Relaxed structures: P63/mmc Co(0001) on P4/mmm TiAlN2(001) [rock salt (100)]

5 cells of Co(0001) on 3 of TiAlN2(001), with [1-100] along [110]; the film is strained by +0.6% and −3.2% in the plane and +1.5% along its normal. The learned potential PET-MAD placed the film on the substrate, for up to three pairs of terminations. DFT then relaxed up to 6 Å on each side of the interface, with the rest of the substrate held and the rest of the film rigid, and the same atoms of each slab alone.

The interface (Al9Co30N18Ti9), relaxed in r2SCAN+rVV10:
66
Lattice="2.9234 2.9234 0 -5.8468 2.9234 0 0 0 38.4" pbc="T T F"
Al 0 0.003 7.749
N -1.466 1.462 7.663
N 1.457 1.462 7.663
Al -2.924 2.926 7.749
Al 0 2.926 7.749
N -1.466 4.386 7.663
Ti -1.462 1.462 9.821
Ti 1.461 1.462 9.821
N -2.924 2.923 9.827
N -0.001 2.923 9.827
N 2.923 2.923 9.827
Ti -1.462 4.385 9.821
Al 0 0 11.905
N -1.462 1.462 11.905
N 1.462 1.462 11.905
Al -2.923 2.923 11.905
Al 0 2.923 11.905
N -1.462 4.385 11.905
Ti -1.489 1.444 14.024
Ti 1.437 1.441 14.024
N -2.949 2.905 13.98
N -0.025 2.905 13.977
N 2.897 2.906 13.98
Ti -1.49 4.368 14.024
N -1.514 1.426 16.059
N 1.416 1.419 16.097
N -1.52 4.354 16.097
Al -2.962 2.872 16.192
Al -0.053 2.889 16.182
Al 2.857 2.899 16.187
N -0.076 2.87 18.097
N 2.842 2.875 18.143
N -2.997 2.867 18.15
Ti 1.377 1.414 18.364
Ti -1.536 4.326 18.379
Ti -1.542 1.407 18.57
Co -2.855 5.565 20.236
Co -3.286 3.072 20.279
Co 0.693 1.992 20.738
Co -1.025 3.71 20.752
Co -1.638 1.369 20.887
Co -3.816 4.407 22.52
Co -1.546 5.056 22.526
Co -0.329 0.844 22.693
Co -2.18 2.69 22.691
Co 0.186 3.209 22.755
Co -1.711 1.321 24.729
Co 0.631 1.885 24.685
Co -3.502 3.049 24.703
Co -1.146 3.663 24.683
Co -2.907 5.376 24.71
Co -0.39 0.89 26.691
Co -2.144 2.644 26.691
Co 0.194 3.229 26.691
Co -3.898 4.399 26.691
Co -1.56 4.983 26.691
Co -1.755 1.28 28.722
Co 0.584 1.865 28.722
Co -3.509 3.034 28.722
Co -1.17 3.619 28.722
Co -2.924 5.373 28.722
Co -0.39 0.89 30.752
Co -2.144 2.644 30.752
Co 0.194 3.229 30.752
Co -3.898 4.399 30.752
Co -1.56 4.983 30.752

The strained slab of P63/mmc Co(0001) alone (Co30), relaxed in r2SCAN+rVV10:
30
Lattice="2.9234 2.9234 0 -5.8468 2.9234 0 0 0 24" pbc="T T F"
Co 0.274 1.561 7.023
Co -3.819 2.731 7.023
Co -1.48 3.315 7.023
Co 0.858 3.9 7.023
Co -3.234 5.069 7.023
Co -0.725 0.565 8.963
Co -2.479 2.319 8.963
Co -0.141 2.904 8.963
Co -4.233 4.073 8.963
Co -1.895 4.658 8.963
Co 0.291 1.579 11.036
Co -3.801 2.749 11.036
Co -1.463 3.333 11.036
Co 0.876 3.918 11.036
Co -3.217 5.088 11.036
Co -0.709 0.579 13.015
Co -2.463 2.333 13.015
Co -0.125 2.918 13.015
Co -4.217 4.088 13.015
Co -1.879 4.672 13.015
Co 0.265 1.554 15.046
Co -3.828 2.723 15.046
Co -1.489 3.308 15.046
Co 0.85 3.893 15.046
Co -3.243 5.062 15.046
Co -0.709 0.579 17.076
Co -2.463 2.333 17.076
Co -0.125 2.918 17.076
Co -4.217 4.088 17.076
Co -1.879 4.672 17.076

The interface (Al9Co30N18Ti9), relaxed in r2SCAN+rVV10:
66
Lattice="2.9234 2.9234 0 -5.8468 2.9234 0 0 0 38.4" pbc="T T F"
N -2.929 2.923 7.622
N -0.005 2.923 7.622
N 2.918 2.923 7.622
Ti -1.467 1.46 7.672
Ti 1.457 1.46 7.672
Ti -1.467 4.384 7.672
Al 0 0 9.679
N -1.463 1.462 9.679
N 1.46 1.462 9.679
Al -2.923 2.924 9.679
Al 0 2.924 9.679
N -1.463 4.385 9.679
N 0 0 11.758
Ti -1.462 1.462 11.758
Ti 1.462 1.462 11.758
N -2.923 2.923 11.758
N 0 2.923 11.758
Ti -1.462 4.385 11.758
N -1.462 1.461 13.834
N 1.461 1.46 13.835
N -1.463 4.384 13.835
Al -2.925 2.922 13.885
Al -0.001 2.922 13.884
Al 2.922 2.922 13.885
N -2.927 2.919 15.889
N -0.001 2.922 15.887
N 2.92 2.92 15.889
Ti -1.464 1.459 16.046
Ti 1.457 1.459 16.045
Ti -1.464 4.38 16.045
N -1.455 1.468 18.023
N -4.393 4.374 18.019
N -1.473 4.376 18.019
Al -2.938 2.911 18.367
Al 0.015 2.938 18.383
Al -2.934 5.832 18.369
Co -0.695 2.211 20.724
Co 1.639 2.807 20.75
Co -4.774 3.399 20.691
Co -2.43 3.979 20.69
Co -3.022 1.621 20.75
Co -1.716 1.191 22.697
Co 0.623 1.783 22.676
Co -3.453 2.964 22.674
Co -1.124 3.531 22.676
Co -2.867 5.301 22.674
Co -3.028 1.633 24.74
Co -0.686 2.216 24.744
Co 1.654 2.798 24.742
Co -4.779 3.385 24.749
Co -2.441 3.971 24.749
Co -1.693 1.212 26.725
Co 0.645 1.797 26.725
Co -3.447 2.966 26.725
Co -1.109 3.551 26.725
Co -2.863 5.304 26.725
Co -3.058 1.602 28.755
Co -0.719 2.186 28.755
Co 1.62 2.771 28.755
Co -4.812 3.356 28.755
Co -2.473 3.94 28.755
Co -1.693 1.212 30.785
Co 0.645 1.797 30.785
Co -3.447 2.966 30.785
Co -1.109 3.551 30.785
Co -2.863 5.304 30.785
